Relaxed structures: RaMnSeO6

In RaMnSeO6 at 6 GPa, every Mn atom was replaced by Ti, V or Cr. Each began in the structure of RaMnSeO6, and the atoms and the lattice relaxed at 6 GPa within its symmetry.

RaMnSeO6 (P312), at 6 GPa, spin-polarized, relaxed in r2SCAN (VASP):
{"group": "P312", "cell": {"a": 4.891, "c": 5.853}, "sites": [["Mn", "1d", "1/3", "2/3", 0.5], ["O", "6l", 0.3916, 0.0129, 0.6769], ["Ra", "1a", 0, 0, 0], ["Se", "1f", "2/3", "1/3", 0.5]]}

RaTiSeO6 (P312), at 6 GPa, relaxed in r2SCAN (VASP):
{"group": "P312", "cell": {"a": 5.03, "c": 5.738}, "sites": [["O", "6l", 0.4035, 0.0222, 0.683], ["Ra", "1a", 0, 0, 0], ["Se", "1f", "2/3", "1/3", 0.5], ["Ti", "1d", "1/3", "2/3", 0.5]]}

RaTiSeO6 (P312), at 6 GPa, relaxed in PBEsol (VASP):
{"group": "P312", "cell": {"a": 5.029, "c": 5.668}, "sites": [["O", "6l", 0.4034, 0.0202, 0.6865], ["Ra", "1a", 0, 0, 0], ["Se", "1f", "2/3", "1/3", 0.5], ["Ti", "1d", "1/3", "2/3", 0.5]]}

RaVSeO6 (P312), at 6 GPa, relaxed in r2SCAN (VASP):
{"group": "P312", "cell": {"a": 5.014, "c": 5.658}, "sites": [["O", "6l", 0.4134, 0.0061, 0.6909], ["Ra", "1a", 0, 0, 0], ["Se", "1f", "2/3", "1/3", 0.5], ["V", "1d", "1/3", "2/3", 0.5]]}

RaVSeO6 (P312), at 6 GPa, relaxed in PBEsol (VASP):
{"group": "P312", "cell": {"a": 5.024, "c": 5.56}, "sites": [["O", "6l", 0.4153, 0.0023, 0.6966], ["Ra", "1a", 0, 0, 0], ["Se", "1f", "2/3", "1/3", 0.5], ["V", "1d", "1/3", "2/3", 0.5]]}

RaCrSeO6 (P312), at 6 GPa, spin-polarized, relaxed in r2SCAN (VASP):
{"group": "P312", "cell": {"a": 4.945, "c": 5.783}, "sites": [["Cr", "1d", "1/3", "2/3", 0.5], ["O", "6l", 0.4016, 0.0151, 0.6816], ["Ra", "1a", 0, 0, 0], ["Se", "1f", "2/3", "1/3", 0.5]]}

RaCrSeO6 (P312), at 6 GPa, spin-polarized, relaxed in PBEsol (VASP):
{"group": "P312", "cell": {"a": 4.942, "c": 5.703}, "sites": [["Cr", "1d", "1/3", "2/3", 0.5], ["O", "6l", 0.401, 0.0099, 0.6855], ["Ra", "1a", 0, 0, 0], ["Se", "1f", "2/3", "1/3", 0.5]]}
